Relaxed structures: amorphous Mo72Ni28

A learned potential made each cell by melting and quenching, and DFT then relaxed it at 0 K.

A cell of the glass, with its volume free (Mo72Ni28), relaxed in r2SCAN:
100
Lattice="11.2972 0 0 0 11.2972 0 0 0 11.2972" pbc="T T T"
Mo 5.708 10.151 0.145
Ni 0.526 7.162 0.266
Ni 7.126 4.075 0.454
Ni 8.207 10.95 0.539
Mo 4.587 5.857 0.574
Mo 9.712 3.798 0.705
Mo 10.313 9.579 0.673
Mo 2.97 10.209 0.722
Mo 6.206 1.522 0.994
Mo 10.279 0.976 1.172
Mo 0.981 2.738 1.3
Mo 3.373 1.292 1.511
Mo 9.591 7.129 1.477
Ni 0.037 5.178 1.921
Mo 2.232 6.4 1.885
Mo 4.328 8.304 1.893
Mo 7.319 8.952 1.953
Mo 3.303 3.885 2.079
Mo 6.538 6.542 2.119
Mo 1.374 8.778 2.106
Ni 5.027 10.739 2.469
Mo 0.901 0.083 2.584
Mo 8.181 2.451 2.638
Mo 5.838 4.086 2.6
Mo 8.704 5.002 2.76
Mo 7.37 0.054 2.89
Mo 10.08 9.588 3.249
Mo 10.892 2.964 3.428
Ni 4.261 6.036 3.384
Mo 11.162 7.099 3.583
Ni 9.774 0.692 3.811
Mo 5.251 1.854 3.753
Mo 3.037 10.392 3.845
Mo 2.257 2.274 3.861
Mo 8.225 7.327 3.969
Mo 1.632 5.035 4.092
Mo 5.465 8.484 4.148
Mo 2.61 7.647 4.432
Ni 7.164 3.636 4.711
Ni 6.317 5.902 4.672
Mo 7.983 9.832 4.876
Ni 7.817 1.231 5.136
Mo 4.322 4.102 5.103
Mo 9.782 4.821 5.056
Mo 5.347 11.059 5.147
Mo 0.692 0.799 5.16
Mo 0.781 9.328 5.163
Ni 9.881 2.321 5.71
Mo 9.712 7.947 5.829
Ni 0.834 3.448 5.9
Ni 4.438 6.804 5.86
Mo 0.526 6.308 6.242
Mo 3.078 2.172 6.26
Ni 2.809 10.947 6.262
Mo 9.918 10.941 6.325
Ni 8.092 5.919 6.366
Mo 6.005 2.219 6.473
Mo 6.636 8.003 6.499
Ni 4.438 9.206 6.596
Ni 8.044 3.58 6.889
Mo 2.8 5.253 6.898
Ni 7.115 11.016 6.97
Mo 5.938 4.982 7.156
Mo 2.294 8.187 7.318
Mo 10.349 4.14 7.565
Mo 4.775 0.435 7.725
Mo 0.111 1.541 7.685
Mo 11.045 8.68 7.803
Ni 1.066 10.654 7.797
Mo 8.731 1.494 8.003
Ni 9.776 6.476 8.044
Mo 8.583 9.379 8.039
Mo 4.138 3.326 8.309
Mo 4.526 7.111 8.447
Mo 1.393 3.861 8.503
Ni 2.408 1.275 8.611
Mo 7.418 7.047 8.738
Mo 5.807 9.346 8.819
Mo 1.209 6.595 9.021
Mo 3.268 10.044 9.009
Mo 6.371 2.65 9.316
Mo 8.413 4.357 9.369
Mo 7.16 0.112 9.608
Mo 10.056 10.897 9.648
Ni 3.358 5.209 9.69
Ni 5.855 5.227 9.733
Mo 10.881 2.561 9.946
Ni 9.972 7.881 10.001
Mo 1.017 9.215 10.107
Mo 4.267 0.856 10.275
Mo 10.584 5.408 10.28
Ni 2.408 2.731 10.544
Ni 7.917 8.964 10.57
Mo 8.417 1.947 10.84
Mo 3.03 7.699 10.786
Mo 1.208 0.439 10.859
Ni 5.839 7.7 10.861
Mo 7.948 6.371 11.112
Mo 4.692 3.348 11.164
Ni 1.553 4.894 11.246

A cell of the glass, with its volume free (Mo72Ni28), relaxed in r2SCAN:
100
Lattice="11.3036 0 0 0 11.3036 0 0 0 11.3036" pbc="T T T"
Mo 1.542 2.18 0.294
Mo 6.563 4.281 0.295
Mo 10.737 6.307 0.812
Mo 3.648 7.642 0.761
Ni 4.778 10.238 0.804
Mo 4.09 3.287 0.9
Mo 9.268 11.102 0.985
Mo 6.084 1.341 1.216
Mo 7.044 6.894 1.265
Mo 2.124 5.062 1.357
Ni 3.397 0.751 1.526
Mo 8.596 2.621 1.529
Mo 1.206 7.834 1.578
Mo 0.532 10.793 1.609
Ni 4.805 5.635 1.782
Mo 11.045 3.787 1.92
Mo 7.265 9.78 1.876
Mo 9.774 8.41 2.048
Mo 8.581 5.455 2.497
Mo 2.852 9.854 2.53
Mo 1.772 2.208 2.716
Mo 6.418 3.529 2.738
Ni 10.461 1.345 2.825
Mo 5.198 8.424 2.811
Ni 5.182 11.008 3.028
Mo 7.859 0.773 3.345
Mo 4.043 3.88 3.504
Mo 3.113 6.897 3.465
Mo 10.869 5.935 3.642
Mo 9.74 10.237 3.808
Mo 6.183 5.869 3.915
Mo 0.7 8.798 3.867
Mo 7.92 8.065 3.951
Ni 0.915 0.059 4.146
Mo 1.754 4.716 4.108
Mo 3.425 0.983 4.178
Mo 8.956 3.357 4.186
Ni 5.755 1.67 4.268
Mo 0.172 2.885 4.646
Mo 6.606 10.186 4.881
Mo 3.221 9.804 5.047
Ni 8.547 5.795 5.146
Ni 6.326 3.706 5.262
Mo 5.18 7.79 5.366
Mo 10.043 0.874 5.479
Mo 1.692 6.992 5.585
Mo 4.07 5.551 5.732
Mo 10.018 7.807 5.719
Ni 4.05 2.871 5.794
Ni 7.536 1.289 5.876
Mo 10.801 5.062 6.194
Mo 0.556 9.747 6.238
Mo 1.832 1.171 6.318
Mo 4.823 0.579 6.372
Ni 7.434 7.977 6.395
Ni 6.609 5.668 6.498
Mo 8.397 3.603 6.726
Mo 8.723 10.263 6.704
Mo 2.063 3.98 6.823
Ni 10.994 2.598 7.052
Ni 2.983 8.338 7.182
Mo 5.218 9.576 7.23
Ni 6.11 2.525 7.333
Mo 0.416 7.108 7.709
Mo 8.714 6.417 7.825
Ni 9.05 1.443 7.904
Mo 4.7 4.399 7.892
Mo 11.183 0.078 7.988
Ni 3.622 2.084 8.063
Ni 2.865 6.15 8.137
Mo 5.451 7.079 8.107
Mo 2.752 10.824 8.065
Mo 6.838 0.368 8.247
Ni 10.062 8.771 8.37
Ni 0.735 4.927 8.6
Mo 7.419 8.954 8.741
Mo 7.182 4.446 8.837
Mo 1.219 2.181 8.938
Mo 9.926 3.844 8.906
Ni 1.235 9.107 8.866
Ni 3.561 8.12 9.456
Ni 4.847 10.181 9.556
Ni 10.353 6.599 9.714
Mo 9.288 10.876 9.668
Mo 2.828 3.972 9.8
Mo 5.472 2.513 9.871
Ni 7.268 6.499 10.026
Ni 0.856 0.035 10.283
Mo 7.958 2.042 10.257
Mo 3.62 0.891 10.351
Mo 4.613 5.74 10.362
Mo 1.72 6.664 10.405
Ni 0.382 4.292 10.782
Mo 6.85 10.909 10.782
Mo 10.365 1.935 10.906
Mo 5.81 8.331 10.884
Mo 8.678 8.435 10.936
Mo 11.127 9.048 10.871
Mo 9.042 4.74 11.132
Mo 2.517 9.796 11.081

A cell of the glass, with its volume free (Mo72Ni28), relaxed in r2SCAN:
100
Lattice="11.2968 0 0 0 11.2968 0 0 0 11.2968" pbc="T T T"
Mo 4.775 1.273 0.413
Ni 6.378 7.887 0.392
Mo 10.625 6.107 0.506
Mo 8.788 2.989 0.644
Mo 7.962 5.446 0.621
Mo 3.53 10.304 0.632
Mo 9.44 0.236 0.814
Mo 0.345 2.037 0.924
Mo 3.291 3.581 1.007
Ni 8.532 8.086 1.202
Mo 6.783 10.211 1.291
Mo 0.894 10.375 1.499
Ni 2.496 7.992 1.563
Ni 4.011 6.229 1.83
Ni 0.159 7.956 1.923
Ni 2.679 1.104 1.971
Mo 5.888 3.912 2.031
Mo 6.858 1.523 2.077
Mo 1.511 5.647 2.146
Ni 4.801 8.521 2.329
Mo 6.442 6.373 2.521
Mo 10.608 4.394 2.575
Ni 4.864 11.115 2.594
Mo 9.902 9.651 2.69
Ni 9.564 1.827 2.817
Ni 1.56 3.261 2.834
Mo 9.237 6.687 2.967
Ni 2.787 9.905 2.991
Mo 0.562 0.922 3.235
Ni 4.495 2.215 3.209
Ni 8.151 11.094 3.269
Mo 8.232 4.054 3.375
Mo 7.059 8.805 3.594
Mo 3.534 4.822 3.767
Ni 0.112 6.88 4.048
Mo 2.531 7.53 3.986
Mo 0.663 9.477 4.429
Ni 5.108 6.898 4.499
Ni 6.169 11.084 4.584
Mo 3.334 0.224 4.663
Ni 10.05 0.167 4.68
Mo 7.922 1.79 4.762
Mo 5.776 4.207 4.812
Mo 2.479 2.595 4.916
Mo 7.596 6.31 4.94
Mo 10.655 2.887 4.973
Mo 4.347 9.195 4.972
Ni 9.94 5.407 5.218
Mo 9.49 8.286 5.21
Mo 1.215 4.95 5.309
Mo 0.988 0.628 5.854
Mo 5.313 1.891 5.855
Mo 8.25 10.442 6.036
Mo 8.049 3.821 6.285
Mo 3.266 6.711 6.298
Mo 6.764 8.441 6.328
Mo 0.224 7.355 6.607
Ni 10.717 10.118 6.633
Mo 3.517 4.087 6.739
Mo 2.156 9.638 6.673
Mo 5.973 5.982 6.904
Mo 4.976 10.79 6.887
Mo 9.968 1.479 6.978
Mo 7.324 1.11 7.381
Mo 3.155 1.29 7.507
Mo 10.496 4.377 7.529
Mo 8.716 6.291 7.531
Mo 1.146 2.81 7.728
Mo 5.717 3.51 7.929
Mo 4.568 8.562 7.962
Mo 9.12 8.66 8.096
Mo 1.625 5.282 8.212
Ni 0.785 0.34 8.307
Ni 6.97 10.141 8.391
Mo 2.202 7.708 8.635
Ni 0.244 9.326 8.686
Mo 4.302 5.895 8.828
Mo 8.177 2.837 8.912
Mo 9.474 11.067 8.985
Mo 5.291 1.066 9.069
Mo 6.572 7.666 9.156
Ni 7.087 5.2 9.315
Mo 11.011 6.792 9.266
Mo 2.853 10.341 9.275
Mo 10.538 2.059 9.73
Mo 3.489 3.496 9.68
Ni 9.495 4.725 9.894
Ni 8.677 7.055 10.213
Mo 2.253 1.41 10.331
Ni 5.458 10.109 10.263
Mo 7.465 0.71 10.539
Ni 7.868 9.448 10.471
Mo 0.679 4.067 10.596
Ni 0.296 11.131 10.558
Mo 6.178 3.24 10.872
Mo 4.095 8.032 10.857
Mo 1.32 8.624 10.888
Mo 10.173 9.008 10.931
Mo 2.353 5.975 10.967
Mo 5.249 5.603 11.125

A cell of the glass, with its volume free (Mo72Ni28), relaxed in r2SCAN:
100
Lattice="11.3051 0 0 0 11.3051 0 0 0 11.3051" pbc="T T T"
Ni 1.036 6.87 0.095
Ni 5.686 1.173 0.228
Mo 0.875 2.192 0.302
Mo 3.375 5.532 0.337
Mo 8.147 8.136 0.454
Mo 5.726 9.754 0.507
Ni 9.66 0.836 0.692
Ni 0.01 4.903 1.049
Mo 5.964 6.508 1.072
Ni 3.156 9.996 1.063
Mo 3.108 1.135 1.202
Mo 8.59 5.141 1.281
Mo 7.784 2.659 1.361
Mo 10.318 7.157 1.483
Mo 0.481 11.151 1.45
Mo 7.544 11.221 1.531
Mo 4.963 3.109 1.732
Mo 2.096 3.765 1.996
Mo 1.133 8.805 2.074
Mo 10.401 3.04 2.415
Mo 3.937 7.856 2.372
Mo 9.473 9.694 2.502
Mo 5.088 0.043 2.601
Ni 4.149 5.175 2.701
Mo 1.606 6.246 2.698
Mo 6.607 8.735 2.746
Ni 6.546 4.696 2.982
Mo 1.047 1.585 3.194
Mo 9.379 0.87 3.345
Ni 10.445 5.352 3.338
Mo 8.191 6.799 3.358
Mo 2.787 10.873 3.517
Mo 6.543 1.905 3.598
Mo 3.533 2.566 3.871
Mo 10.719 8.025 3.991
Mo 8.455 3.567 4.136
Mo 5.359 6.689 4.15
Ni 0.932 3.84 4.433
Ni 4.76 9.458 4.391
Mo 2.268 8.212 4.485
Mo 0.441 10.65 4.497
Mo 7.143 10.662 4.478
Mo 3.15 5.176 5.003
Mo 4.607 0.663 5.323
Mo 5.59 3.698 5.3
Mo 0.607 6.219 5.315
Ni 6.959 8.328 5.34
Ni 8.235 1.336 5.519
Mo 9.55 10.289 5.626
Mo 2.024 1.634 5.747
Mo 10.581 2.077 5.658
Mo 7.304 5.573 5.671
Mo 9.983 4.688 5.886
Ni 4.419 7.792 6.074
Mo 9.192 7.326 6.169
Mo 2.739 9.984 6.194
Mo 0.121 8.735 6.632
Ni 8.185 3.235 6.898
Mo 5.476 9.866 6.881
Ni 3.928 2.879 7.006
Mo 2.202 7.279 7.049
Mo 6.269 1.497 7.062
Mo 1.524 4.137 7.063
Mo 0.467 0.363 7.217
Mo 4.302 5.578 7.173
Mo 7.923 9.638 7.511
Mo 6.567 7.092 7.644
Mo 3.566 0.342 7.933
Mo 8.957 0.836 7.876
Mo 11.129 5.897 7.948
Ni 8.568 5.429 7.995
Mo 6.225 4.193 8.161
Mo 10.344 3.081 8.328
Mo 3.905 8.6 8.545
Ni 10.345 9.995 8.471
Ni 1.614 9.909 8.558
Mo 1.917 2.213 8.866
Mo 9.078 7.85 8.929
Ni 3.593 4.252 9.071
Ni 0.383 7.963 9.172
Mo 6.287 11.163 9.192
Mo 4.779 2.028 9.372
Mo 2.506 6.538 9.419
Ni 5.026 6.254 9.626
Mo 6.262 8.49 9.703
Mo 10.847 0.811 9.788
Ni 8.102 4.126 9.887
Mo 7.87 1.705 10.037
Mo 1.158 4.395 10.103
Ni 7.383 6.273 10.163
Ni 4.015 10.524 10.187
Mo 9.98 5.911 10.284
Mo 8.528 10.337 10.354
Ni 1.847 0.01 10.508
Ni 2.02 8.885 10.67
Mo 5.799 4.124 10.866
Mo 9.973 3.187 10.973
Mo 10.824 9.374 11.033
Ni 3.278 3.078 11.059
Ni 4.103 7.961 11.134

A cell of the glass, with its volume free (Mo72Ni28), relaxed in r2SCAN:
100
Lattice="11.3056 0 0 0 11.3056 0 0 0 11.3056" pbc="T T T"
Mo 10.69 7.532 0.007
Mo 4.563 3.214 0.072
Mo 6.873 4.307 0.12
Mo 5.672 0.786 0.152
Mo 5.663 8.977 0.374
Ni 1.917 6.728 0.492
Ni 8.133 8.524 0.539
Mo 3.151 0.54 0.696
Mo 4.6 6.006 0.714
Ni 10.015 0.796 0.939
Mo 0.532 2.305 0.908
Ni 9.511 3.388 0.944
Mo 3.279 8.895 1.243
Mo 7.637 10.911 1.444
Mo 2.391 4.137 1.493
Mo 0.989 10.844 1.46
Ni 6.801 2.418 1.793
Mo 6.806 6.619 1.807
Mo 9.998 9.738 1.878
Mo 0.038 5.541 1.984
Ni 5.067 10.627 2.212
Mo 9.352 7.194 2.325
Mo 1.113 8.19 2.471
Mo 4.502 1.691 2.798
Ni 1.974 1.764 2.849
Mo 8.273 4.52 2.767
Mo 3.145 6.419 2.836
Mo 5.333 4.396 2.864
Ni 6.84 8.898 2.855
Mo 8.721 1.496 3.079
Ni 11.016 0.815 3.157
Mo 11.266 3.437 3.299
Mo 4.327 8.697 3.638
Mo 2.724 10.775 3.569
Ni 6.762 11.261 3.721
Mo 2.905 3.808 3.984
Ni 5.725 6.774 4.008
Ni 0.266 10.003 4.023
Ni 10.806 7.684 4.346
Mo 8.897 9.735 4.306
Ni 9.971 5.436 4.416
Ni 1.171 5.8 4.353
Mo 6.357 2.554 4.456
Mo 8.142 7.239 4.502
Mo 9.234 2.873 5.041
Mo 2.104 8.275 5.083
Mo 0.829 1.814 5.182
Mo 7.306 4.974 5.201
Mo 4.718 11.121 5.206
Mo 3.658 6.18 5.309
Mo 6.569 9.176 5.511
Mo 10.117 0.341 5.636
Mo 3.36 1.924 5.61
Ni 0.19 4.108 5.753
Mo 7.556 0.645 5.91
Mo 1.649 10.899 6.109
Mo 10.95 9.094 6.285
Ni 2.407 4.252 6.393
Ni 5.98 6.8 6.443
Mo 5.257 4.314 6.635
Mo 0.438 6.596 6.742
Mo 4.109 8.775 6.797
Mo 9.504 4.881 6.895
Mo 8.805 7.421 6.93
Mo 5.49 1.771 7.14
Ni 7.654 3.16 7.058
Ni 10.44 2.431 7.34
Mo 8.574 9.881 7.494
Ni 3.423 0.086 7.642
Ni 1.555 1.862 7.667
Mo 3.323 6.313 7.759
Mo 5.893 10.75 7.903
Mo 1.91 9.021 7.984
Mo 11.042 11.246 8.1
Mo 3.655 3.341 8.314
Mo 0.688 4.241 8.32
Mo 8.488 1.062 8.384
Mo 7.38 5.501 8.437
Mo 6.189 8.193 8.409
Ni 10.739 8.604 8.703
Ni 10.08 6.172 8.943
Mo 1.147 6.809 9.33
Mo 6.319 2.836 9.352
Mo 9.118 3.702 9.367
Ni 5.151 5.2 9.408
Ni 4.202 1.242 9.548
Mo 8.484 8.039 9.539
Mo 1.673 0.135 9.786
Mo 4.109 10.045 9.752
Ni 10.749 1.821 9.851
Mo 3.821 7.583 9.995
Mo 7.195 10.428 10.055
Mo 2.043 2.613 10.212
Mo 2.833 4.974 10.249
Mo 9.992 10.42 10.467
Ni 6.525 6.812 10.575
Mo 0.124 4.671 10.796
Mo 1.21 9.172 10.761
Mo 8.228 1.714 10.909
Mo 8.873 5.784 11.265

A cell of the glass, with its volume free (Mo72Ni28), relaxed in r2SCAN:
100
Lattice="11.3027 0 0 0 11.3027 0 0 0 11.3027" pbc="T T T"
Mo 10.073 7.722 0.039
Ni 1.565 8.352 0.078
Mo 7.781 5.585 0.235
Mo 3.149 6.456 0.198
Ni 8.466 3.004 0.41
Mo 3.472 3.482 0.411
Mo 9.955 0.941 0.502
Ni 4.305 9.631 0.624
Mo 10.236 4.924 0.839
Mo 6.895 0.724 0.974
Mo 5.463 7.485 0.976
Mo 4.254 0.85 1.257
Ni 7.733 7.939 1.38
Mo 2.104 10.487 1.444
Mo 1.633 1.715 1.52
Mo 6.119 3.304 1.513
Mo 11.079 9.588 1.451
Mo 8.659 10.089 1.72
Mo 1.377 4.412 1.766
Ni 10.545 2.798 2.083
Mo 0.82 6.917 2.114
Ni 3.109 8.117 2.099
Ni 6.175 9.7 2.349
Ni 8.483 4.264 2.478
Mo 4.067 5.5 2.486
Mo 9.514 6.882 2.602
Mo 6.576 5.922 2.74
Mo 8.344 1.735 2.822
Mo 11.071 0.359 3.062
Ni 3.953 10.034 3.159
Mo 3.617 3.052 3.264
Mo 5.604 0.864 3.364
Ni 10.691 4.847 3.515
Mo 2.686 0.769 3.83
Ni 8.012 10.753 3.878
Mo 6.415 3.603 4.098
Mo 5.043 7.801 4.071
Mo 7.475 8.214 4.09
Mo 10.01 9.023 4.117
Mo 1.262 9.547 4.051
Mo 0.628 2.542 4.239
Mo 1.859 4.9 4.209
Mo 2.569 7.324 4.405
Ni 8.512 5.543 4.556
Mo 9.196 3.159 4.818
Ni 5.882 10.083 4.778
Mo 0.074 6.944 4.959
Mo 9.889 0.463 5.357
Mo 7.085 1.288 5.359
Mo 4.313 4.703 5.488
Mo 3.491 10.346 5.622
Ni 6.462 6.162 5.678
Mo 4.501 1.883 5.789
Ni 0.054 4.553 5.901
Mo 1.137 0.295 6.053
Mo 8.876 7.251 6.278
Mo 2.176 2.937 6.374
Ni 4.044 7.489 6.357
Mo 8.067 10.149 6.357
Ni 1.799 8.415 6.591
Mo 10.865 9.392 6.567
Mo 6.606 3.791 6.688
Ni 10.915 2.356 6.799
Mo 2.217 5.678 6.898
Ni 5.615 10.89 6.908
Mo 6.368 8.324 6.957
Mo 9.15 4.62 7.085
Mo 8.532 1.92 7.376
Mo 11.234 6.697 7.632
Ni 3.436 0.666 7.812
Mo 4.775 5.808 7.958
Mo 4.032 9.378 7.98
Mo 6.033 1.517 8.148
Ni 1.585 10.385 8.127
Mo 10.301 0.091 8.316
Ni 0.296 4.255 8.313
Mo 4.22 3.19 8.386
Mo 7.132 6.134 8.437
Mo 9.005 8.546 8.396
Mo 1.274 1.743 8.593
Ni 6.891 10.01 8.838
Mo 2.539 7.445 8.986
Mo 9.868 2.83 9.337
Mo 0.155 8.753 9.321
Mo 2.497 4.476 9.44
Mo 9.529 5.93 9.418
Mo 7.244 3.742 9.523
Mo 7.881 1.081 9.882
Mo 5.086 8.138 9.854
Mo 5.02 11.163 10.002
Ni 2.784 9.992 10.123
Ni 3.01 1.432 10.306
Ni 7.565 7.79 10.276
Mo 0.678 5.999 10.444
Mo 9.104 10.125 10.434
Mo 0.635 11.271 10.483
Ni 5.385 2.263 10.582
Mo 5.236 5.098 10.638
Mo 0.49 3.005 10.863
Ni 6.651 9.732 11.254
